Relaxed structures: amorphous Pd36Zr29Ti20Mg15

A learned potential made each cell by melting and quenching, and DFT then relaxed it at 0 K.

A cell of the glass, with its volume free (15 Mg, 36 Pd, 20 Ti and 29 Zr atoms), relaxed in r2SCAN:
100
Lattice="12.257 0 0 0 12.257 0 0 0 12.257" pbc="T T T"
Zr 1.101 4.614 0.147
Zr 5.816 6.344 0.405
Ti 10.718 11.154 0.426
Pd 10.229 8.568 0.542
Mg 7.917 3.764 0.728
Ti 1.496 11.971 0.689
Pd 8.492 6.364 0.765
Ti 6.481 11.343 0.768
Mg 11.852 1.775 0.853
Mg 1.855 8.945 0.86
Pd 5.997 1.688 1.32
Pd 3.815 10.763 1.278
Pd 10.457 3.892 1.383
Ti 8.643 0.963 1.595
Zr 2.607 2.473 1.621
Ti 11.04 6.323 1.95
Pd 3.885 7.838 2.099
Zr 6.348 8.899 2.235
Ti 8.696 10.446 2.155
Mg 3.259 5.344 2.257
Pd 1.087 6.989 2.591
Mg 5.828 3.846 2.742
Ti 11.477 9.12 2.764
Pd 11.058 11.794 2.831
Ti 8.946 7.774 2.956
Pd 6.778 6.277 3.055
Pd 1.541 10.573 3.103
Zr 3.975 0.751 3.222
Ti 0.957 0.759 3.31
Zr 0.41 4.247 3.268
Mg 10.474 2.069 3.586
Pd 7.78 2.348 3.686
Zr 6.861 11.963 3.687
Zr 9.052 4.809 3.828
Mg 4.105 9.968 3.783
Pd 3.875 3.567 4.231
Zr 4.797 6.89 4.709
Zr 11.03 6.991 4.826
Pd 9.232 0.043 4.905
Pd 2.316 5.723 4.868
Zr 1.7 8.36 4.901
Ti 9.299 9.689 4.857
Ti 6.695 9.364 5.161
Zr 1.784 2.529 5.364
Pd 6.745 4.666 5.424
Pd 11.12 3.814 5.519
Zr 11.9 10.393 5.491
Mg 5.651 2.08 5.621
Ti 8.032 7.179 5.641
Zr 2.454 11.758 5.629
Pd 11.8 1.044 5.707
Pd 5.135 11.689 5.736
Pd 4.256 9.179 6.315
Zr 8.839 2.427 6.405
Mg 0.721 5.111 6.794
Zr 4.038 4.405 6.95
Mg 7.437 11.797 7.058
Pd 5.833 6.744 7.225
Zr 9.739 5.511 7.336
Pd 9.627 8.726 7.255
Ti 12.08 7.9 7.432
Ti 10.394 11.971 7.366
Zr 2.818 7.067 7.49
Ti 1.901 9.827 7.5
Ti 0.986 0.261 7.885
Pd 2.349 2.492 7.924
Ti 6.848 4.46 7.968
Pd 6.633 1.939 8.117
Zr 11.685 2.691 8.125
Mg 6.563 9.061 8.261
Zr 4.303 0.375 8.398
Pd 11.873 10.193 8.652
Pd 8.991 0.899 9.041
Pd 4.017 9.28 9.043
Pd 11.986 5.789 9.229
Pd 4.542 3.122 9.44
Mg 8.963 10.348 9.404
Ti 2.106 4.79 9.491
Zr 9.064 3.621 9.555
Zr 4.674 6.256 9.748
Mg 7.868 6.756 9.81
Zr 1.655 7.885 10.002
Mg 10.661 8.115 10.045
Zr 11.476 0.273 10.248
Zr 2.282 11.095 10.236
Pd 6.116 11.146 10.177
Zr 1.922 1.893 10.604
Pd 6.62 4.474 10.743
Zr 6.85 1.62 10.824
Pd 11.702 3.275 10.752
Mg 10.391 5.566 11.42
Pd 0.096 9.909 11.382
Zr 4.814 9.174 11.586
Pd 8.537 11.685 11.569
Pd 9.556 1.919 11.667
Zr 4.226 0.544 11.804
Ti 4.115 3.76 11.758
Pd 3.095 6.528 11.975
Pd 0.172 7.146 12.087
Ti 7.837 8.995 12.064

A cell of the glass, with its volume free (15 Mg, 36 Pd, 20 Ti and 29 Zr atoms), relaxed in r2SCAN:
100
Lattice="12.2506 0 0 0 12.2506 0 0 0 12.2506" pbc="T T T"
Mg 3.926 0.014 0.038
Zr 1.575 5.28 0.04
Zr 6.934 4.702 0.074
Pd 8.984 12.175 0.072
Zr 11.472 10.877 0.693
Pd 8.97 3.153 0.86
Pd 3.831 9.631 0.905
Mg 1.261 1.703 1.208
Zr 6.857 1.175 1.302
Ti 9.328 6.037 1.261
Zr 1.491 8.348 1.538
Pd 11.597 3.552 1.569
Pd 7.582 7.879 1.619
Mg 4.213 3.165 1.902
Zr 4.185 6.536 2.032
Ti 10.267 8.511 2.152
Mg 8.098 10.736 2.156
Zr 11.98 6.183 2.256
Mg 2.345 11.213 2.337
Pd 4.953 12.008 2.473
Zr 9.95 1.118 2.569
Pd 1.838 4.049 2.706
Mg 5.529 9.371 2.75
Pd 7.081 3.19 2.999
Pd 0.018 12.107 3.055
Mg 7.04 5.839 3.231
Ti 9.657 3.95 3.317
Pd 2.76 1.3 3.625
Pd 3.041 8.901 3.762
Ti 0.259 2.229 4.061
Ti 9.94 6.504 4.072
Pd 4.82 4.68 4.239
Mg 2.145 6.385 4.242
Ti 0.001 8.382 4.377
Zr 7.95 8.69 4.412
Zr 10.345 10.679 4.393
Zr 5.369 1.701 4.543
Pd 6.727 11.207 4.47
Pd 12.054 4.809 4.613
Ti 8.364 0.727 4.936
Zr 3.982 11.207 5.131
Ti 1.118 11.024 5.171
Zr 5.047 7.335 5.304
Pd 10.263 2.507 5.372
Zr 2.585 3.606 5.359
Mg 7.602 3.58 5.584
Pd 7.8 6.123 5.774
Pd 1.675 0.996 6.181
Ti 2.248 8.757 6.265
Ti 9.87 7.809 6.355
Ti 0.169 6.591 6.532
Pd 6.043 9.493 6.528
Ti 11.37 0.318 6.62
Mg 10.169 4.791 6.627
Pd 0.205 3.211 6.869
Ti 6.29 12.143 6.933
Pd 2.689 6.179 7.022
Zr 11.75 9.571 6.994
Zr 8.769 10.728 6.973
Zr 5.195 4.924 7.073
Mg 3.887 1.246 7.46
Zr 8.803 1.557 7.617
Pd 6.31 2.423 7.688
Pd 4.21 10.841 7.927
Zr 7.314 7.421 7.959
Pd 2.865 3.497 8.064
Ti 1.545 10.947 8.202
Zr 4.292 7.951 8.491
Ti 0.935 1.559 8.695
Zr 8.162 4.638 8.933
Ti 10.623 2.94 9.031
Zr 0.687 4.844 9.043
Zr 10.608 6.802 9.004
Pd 9.278 9.145 9.05
Ti 6.479 9.882 9.244
Zr 1.34 7.94 9.27
Zr 10.675 12.177 9.476
Ti 5.38 3.702 9.699
Pd 3.215 5.599 9.664
Pd 8.02 11.717 9.712
Pd 2.98 0.21 9.775
Mg 5.596 0.491 9.868
Pd 5.961 6.166 9.898
Ti 11.615 9.791 10.025
Pd 4.281 9.961 10.471
Zr 8.136 2.168 10.592
Mg 2.883 2.689 10.812
Pd 0.371 3.045 11.026
Pd 8.469 6.771 11.008
Pd 0.653 0.189 11.112
Ti 10.443 4.604 11.296
Mg 1.872 10.149 11.334
Pd 3.064 7.536 11.543
Zr 8.872 9.474 11.684
Pd 5.3 2.366 11.812
Zr 11.528 7.583 11.786
Zr 5.786 8.073 11.894
Mg 10.841 1.645 11.987
Pd 4.312 5.049 12.01
Pd 6.416 10.864 12.015

A cell of the glass, with its volume free (15 Mg, 36 Pd, 20 Ti and 29 Zr atoms), relaxed in r2SCAN:
100
Lattice="12.2144 0 0 0 12.2144 0 0 0 12.2144" pbc="T T T"
Pd 9.691 3.406 0.067
Ti 5.235 4.827 0.082
Zr 6.557 11.993 0.203
Zr 3.908 2.178 0.605
Zr 10.922 6.047 0.635
Pd 1.222 7.342 0.827
Pd 10.765 8.754 0.868
Zr 6.873 2.524 0.957
Pd 5.878 7.387 0.972
Zr 12.175 2.84 1.262
Mg 7.554 9.388 1.304
Ti 3.837 11.473 1.259
Mg 9.485 1.084 1.538
Zr 7.754 5.356 1.473
Mg 3.634 8.556 1.638
Pd 11.946 12.1 1.559
Pd 3.562 5.895 1.79
Mg 0.886 9.702 2.014
Pd 2.519 3.321 2.553
Pd 5.463 10.272 2.732
Zr 10.054 10.463 2.735
Ti 0.94 5.522 2.808
Zr 1.9 0.737 3.034
Ti 5.047 1.068 3.045
Zr 8.995 7.299 2.992
Zr 5.332 4.016 3.115
Zr 10.313 4.207 3.075
Pd 11.648 7.673 3.299
Pd 8.095 2.575 3.45
Ti 7.415 11.91 3.429
Zr 5.581 7.271 3.626
Pd 2.288 7.664 3.626
Mg 2.92 10.163 4.036
Zr 11.069 0.98 4.17
Pd 7.712 9.466 4.215
Pd 0.136 10.845 4.269
Pd 3.126 5.182 4.409
Ti 7.863 5.197 4.649
Zr 0.494 3.318 4.886
Ti 11.022 5.968 5.14
Zr 3.472 2.548 5.237
Pd 4.166 12.125 5.173
Pd 8.756 0.563 5.403
Mg 10.148 8.878 5.354
Zr 6.469 2.128 5.464
Ti 5.274 9.826 5.581
Mg 0.872 8.792 5.653
Pd 5.508 5.134 5.772
Pd 1.205 6.212 5.877
Ti 3.754 7.468 5.874
Zr 9.7 3.287 5.997
Ti 1.512 0.082 6.105
Zr 6.984 7.652 6.278
Pd 10.673 11.141 6.663
Pd 9.323 6.12 6.915
Pd 2.98 10.067 6.949
Mg 7.628 10.81 6.885
Mg 3.136 4.819 7.142
Zr 11.497 1.486 7.401
Pd 1.891 2.473 7.495
Pd 11.698 7.514 7.643
Pd 4.978 2.849 7.695
Zr 7.262 4.542 7.724
Zr 12.115 4.72 7.813
Zr 4.391 0.152 7.88
Zr 8.057 1.408 7.957
Mg 9.499 8.925 8.035
Pd 4.907 6.749 8.154
Ti 2.206 7.523 8.166
Ti 0.141 10.018 8.299
Ti 5.44 9.282 8.6
Pd 1.57 12.204 8.799
Pd 7.605 7.372 8.869
Ti 9.857 3.185 9.222
Zr 9.996 11.711 9.388
Pd 1.976 5.061 9.503
Mg 9.94 6.373 9.545
Ti 2.634 9.91 9.524
Pd 6.673 11.668 9.472
Ti 4.718 4.827 9.693
Mg 3.128 2.339 9.777
Mg 0.437 2.456 9.984
Zr 5.995 2.191 10.243
Zr 0.477 7.584 10.39
Pd 10.344 8.967 10.418
Ti 7.758 9.683 10.519
Pd 11.641 4.697 10.713
Ti 6.142 7.175 10.735
Pd 4.068 12.041 10.674
Zr 7.702 4.671 10.761
Ti 8.548 1.404 10.944
Zr 3.419 7.259 11.052
Pd 11.101 1.008 11.403
Mg 12.072 10.575 11.404
Ti 5.164 9.711 11.486
Mg 1.658 0.465 11.764
Pd 8.535 7.385 11.901
Pd 2.396 9.892 11.988
Zr 2.001 4.679 12.097
Pd 9.339 11.072 12.158

A cell of the glass, with its volume free (15 Mg, 36 Pd, 20 Ti and 29 Zr atoms), relaxed in r2SCAN:
100
Lattice="12.2524 0 0 0 12.2524 0 0 0 12.2524" pbc="T T T"
Zr 7.132 7.099 0.014
Pd 3.238 3.119 0.302
Pd 9.748 7.997 0.384
Mg 5.681 2.03 0.548
Pd 10.126 2.588 0.478
Mg 0.557 3.064 0.519
Zr 0.684 10.919 0.564
Ti 8.409 0.704 0.68
Ti 4.375 5.772 0.942
Pd 7.383 9.831 0.881
Ti 10.013 10.539 1.038
Pd 3.225 10.16 1.064
Mg 7.75 3.875 1.294
Pd 11.867 6.306 1.732
Ti 2.229 7.938 1.727
Ti 5.124 8.327 1.782
Zr 5.621 11.626 1.882
Ti 2.584 0.627 1.983
Ti 1.867 5.072 2.145
Pd 9.037 5.985 2.241
Zr 11.715 0.807 2.317
Pd 11.513 8.971 2.263
Zr 10.93 3.954 2.81
Pd 8.373 11.585 2.798
Pd 7.005 1.741 2.875
Ti 6.416 6.152 2.939
Mg 8.565 8.563 2.856
Zr 4.821 3.566 2.973
Pd 1.644 2.762 3.1
Pd 6.398 9.761 3.68
Zr 0.88 10.638 3.69
Zr 3.701 6.452 3.758
Zr 3.665 9.995 3.89
Pd 4.505 0.843 3.958
Pd 1.06 7.825 3.957
Mg 10.263 10.714 4.122
Zr 9.491 1.595 4.232
Mg 10.655 7.033 4.227
Ti 7.977 4.127 4.26
Pd 8.071 6.813 4.83
Zr 0.773 5.329 4.937
Ti 2.271 0.448 4.96
Mg 6.808 12.036 5.147
Ti 0.087 2.418 5.202
Pd 6.083 2.52 5.426
Ti 5.615 5.07 5.432
Zr 3.025 3.237 5.542
Zr 5.642 8.056 5.606
Ti 10.353 4.267 5.654
Pd 8.296 9.639 5.711
Pd 12.049 12.095 5.813
Zr 2.189 8.008 6.286
Zr 11.549 9.259 6.38
Pd 4.537 10.367 6.476
Pd 3.429 5.809 6.623
Pd 8.051 5.035 6.849
Mg 9.471 11.805 6.757
Mg 4.522 0.867 6.924
Zr 8.377 2.312 6.934
Zr 2.007 10.805 7.332
Pd 10.953 1.905 7.381
Zr 11.392 6.538 7.377
Zr 8.373 7.625 7.427
Ti 0.626 4.198 7.519
Pd 5.791 6.425 7.848
Zr 1.614 1.529 8.052
Zr 5.993 3.731 8.115
Zr 6.757 10.51 8.126
Pd 3.335 3.74 8.286
Pd 9.72 9.703 8.392
Pd 6.671 1.017 8.514
Mg 9.825 4.399 8.717
Zr 4.028 8.527 8.729
Ti 0.69 8.651 8.848
Zr 11.816 11.616 8.931
Pd 2.014 6.381 8.956
Pd 4.294 11.634 9.132
Mg 8.985 0.216 9.614
Pd 6.611 8.143 9.701
Ti 7.511 5.63 9.875
Pd 11.968 5.327 10.022
Ti 4.296 5.621 10.033
Mg 9.984 7.472 10.017
Zr 4.49 2.02 10.113
Zr 11.477 2.35 10.08
Ti 1.855 3.645 10.289
Zr 2.265 10.406 10.427
Mg 7.906 2.729 10.595
Pd 11.228 9.798 10.809
Mg 8.464 9.863 10.792
Ti 1.572 0.959 10.998
Pd 6.634 0.079 11.138
Zr 5.307 10.002 11.285
Pd 5.911 4.384 11.515
Ti 3.427 7.762 11.484
Pd 10.807 0.156 11.684
Mg 0.215 7.733 11.731
Pd 3.852 0.188 11.965
Zr 10.16 5.176 11.987
Pd 1.84 5.694 11.951

A cell of the glass, with its volume free (15 Mg, 36 Pd, 20 Ti and 29 Zr atoms), relaxed in r2SCAN:
100
Lattice="12.2165 0 0 0 12.2165 0 0 0 12.2165" pbc="T T T"
Zr 4.556 9.952 0.038
Pd 2.964 12.109 0.024
Zr 2.797 2.839 0.164
Zr 11.857 4.024 0.242
Pd 6.982 5.79 0.337
Mg 0.063 7.447 0.325
Ti 5.249 1.088 0.413
Pd 7.229 10.824 0.584
Mg 0.435 0.908 0.76
Pd 2.844 7.824 1.153
Pd 10.074 1.783 1.264
Pd 4.318 5.315 1.272
Pd 9.072 7.239 1.369
Zr 1.42 10.215 1.471
Ti 7.68 0.878 1.675
Zr 10.466 11.365 1.668
Pd 9.205 4.456 1.784
Pd 1.557 5.387 1.784
Zr 5.638 8.015 1.809
Mg 6.385 3.668 1.883
Pd 1.047 2.772 2.495
Pd 11.095 8.62 2.509
Ti 11.12 5.992 2.628
Zr 2.95 0.57 2.78
Zr 8.365 9.532 2.812
Mg 5.644 11.124 2.778
Zr 3.589 3.449 3.136
Pd 5.714 1.549 3.289
Zr 7.553 6.187 3.322
Ti 1.238 7.676 3.284
Pd 12.096 0.331 3.376
Mg 10.848 2.846 3.545
Pd 9.165 0.227 3.729
Zr 3.479 9.237 3.825
Zr 4.28 6.285 3.873
Mg 8.112 2.905 3.981
Ti 1.577 11.048 4.398
Zr 1.022 4.793 4.546
Mg 10.945 10.231 4.574
Pd 9.867 5.131 4.686
Zr 6.296 8.643 4.756
Pd 5.764 4.007 4.921
Pd 4.432 11.263 5.327
Mg 6.92 0.337 5.389
Zr 1.046 2.051 5.376
Zr 11.651 7.052 5.431
Ti 8.985 7.852 5.53
Mg 4.295 1.71 5.583
Pd 8.504 10.397 5.668
Ti 2.381 6.861 5.936
Pd 1.029 9.231 5.88
Ti 10.03 0.762 6.114
Ti 3.516 4.418 6.266
Zr 7.758 5.318 6.347
Pd 8.198 2.569 6.521
Pd 12.132 11.708 6.518
Ti 10.749 3.616 6.653
Zr 5.211 6.795 6.942
Pd 10.644 9.197 7.145
Zr 2.563 12.084 7.208
Zr 3.363 9.259 7.288
Mg 6.311 10.283 7.318
Zr 0.939 4.726 7.683
Pd 5.251 0.492 7.844
Pd 2.764 2.41 7.876
Ti 10.337 6.143 7.878
Pd 8.087 12.172 7.864
Ti 0.043 1.756 8.022
Zr 5.953 3.142 8.028
Pd 0.665 7.575 7.978
Zr 8.028 7.822 8.29
Pd 0.921 10.279 8.646
Mg 9.273 1.926 8.844
Pd 8.482 4.491 8.848
Ti 2.941 6.889 8.801
Mg 10.713 11.496 8.873
Ti 3.72 4.515 9.29
Ti 6.342 5.909 9.544
Ti 5.169 8.555 9.454
Ti 11.047 3.96 9.585
Pd 8.603 10.055 9.577
Zr 11.006 8.427 9.739
Pd 3.677 10.934 9.661
Ti 4.091 1.551 9.966
Zr 1.356 0.26 10.184
Pd 6.864 1.66 10.194
Pd 1.376 3.222 10.154
Pd 0.2 6.037 10.214
Mg 6.3 11.348 10.152
Mg 1.998 8.941 10.718
Pd 11.215 1.599 10.779
Zr 9.411 6.105 11.079
Mg 9.017 0.037 11.252
Zr 5.494 3.831 11.307
Pd 4.638 6.992 11.306
Zr 7.305 8.381 11.299
Ti 2.428 5.747 11.542
Pd 11.893 10.619 11.46
Zr 8.648 3.211 11.665
Ti 9.836 9.316 12.192

A cell of the glass, with its volume free (15 Mg, 36 Pd, 20 Ti and 29 Zr atoms), relaxed in r2SCAN:
100
Lattice="12.2548 0 0 0 12.2548 0 0 0 12.2548" pbc="T T T"
Mg 9.178 6.262 0.025
Mg 2.388 10.383 0.141
Ti 11.905 11.671 0.174
Pd 1.705 1.032 0.337
Pd 6.502 6.727 0.475
Pd 12.168 9.167 0.856
Pd 7.969 9.075 1.14
Pd 5.891 1.45 1.176
Ti 12.198 6.432 1.3
Pd 2.557 7.949 1.319
Zr 1.265 3.579 1.401
Zr 7.062 4.161 1.39
Zr 8.876 1.571 1.493
Ti 10.58 3.951 1.538
Zr 5.13 9.02 1.468
Pd 4.475 11.474 1.451
Ti 4.29 5.996 1.703
Ti 9.948 11.319 1.921
Pd 1.066 11.223 2.403
Zr 10.186 8.295 2.644
Zr 3.159 1.263 2.684
Zr 11.895 1.294 2.743
Pd 9.118 5.769 2.668
Zr 7.223 11.34 2.719
Pd 4.558 3.668 2.819
Pd 2.04 5.725 3.058
Mg 6.807 7.021 3.067
Ti 0.891 8.225 3.317
Mg 3.071 10.189 3.709
Mg 6.393 1.782 3.78
Pd 3.909 7.599 3.846
Zr 11.47 5.732 4.092
Pd 10.398 3.218 4.154
Ti 9.176 0.837 4.309
Pd 4.912 11.906 4.265
Zr 7.633 4.343 4.396
Zr 1.525 3.394 4.538
Pd 8.844 9.852 4.472
Zr 11.5 10.984 4.453
Mg 5.953 9.305 4.609
Ti 4.323 5.199 4.729
Ti 1.727 0.465 5.061
Ti 8.83 7.294 5.252
Ti 11.52 8.399 5.446
Pd 6.232 6.684 5.617
Mg 4.244 2.086 5.748
Ti 11.682 1.553 5.925
Zr 1.561 6.453 5.907
Pd 1.777 9.282 5.974
Zr 7.081 11.691 6.165
Mg 4.158 8.121 6.513
Pd 6.967 2.074 6.564
Mg 3.909 11.242 6.603
Zr 9.271 3.531 6.684
Ti 11.998 4.232 6.778
Pd 10.614 6.409 6.845
Pd 9.71 0.243 6.914
Pd 7.379 8.943 6.857
Ti 9.763 9.905 6.911
Pd 3.139 4.396 6.998
Mg 5.878 4.507 7.085
Zr 0.576 11.315 7.245
Ti 1.687 2.266 7.452
Mg 7.811 6.406 7.798
Pd 2.465 7.446 8.432
Zr 12.061 8.29 8.357
Pd 3.062 0.477 8.587
Pd 5.289 6.805 8.554
Mg 5.658 9.619 8.657
Pd 0.801 5.172 8.769
Pd 7.766 3.643 8.863
Pd 9.419 8.16 8.931
Zr 8.159 1.057 8.976
Zr 11.261 2.375 8.952
Zr 4.808 2.64 9.111
Pd 8.15 10.597 9.138
Mg 2.783 10.014 9.199
Mg 10.652 11.488 9.236
Pd 5.765 12.23 9.157
Zr 10.05 5.309 9.313
Ti 3.338 5.224 9.524
Ti 1.024 0.328 9.974
Ti 1.89 2.852 10.382
Pd 0.307 10.124 10.383
Zr 6.534 5.136 10.504
Mg 7.298 8.293 10.618
Pd 11.163 7.391 10.952
Zr 1.48 7.746 11.011
Zr 4.427 7.474 11.061
Pd 4.789 10.156 11.138
Pd 9.532 0.437 11.28
Zr 4.051 0.612 11.275
Ti 6.876 2.272 11.342
Pd 9.283 3.444 11.292
Zr 12.106 4.778 11.32
Zr 9.824 9.658 11.505
Zr 7.107 11.481 11.746
Ti 11.467 2.062 12.02
Zr 4.319 3.565 12.018
Pd 2.44 5.559 12.144
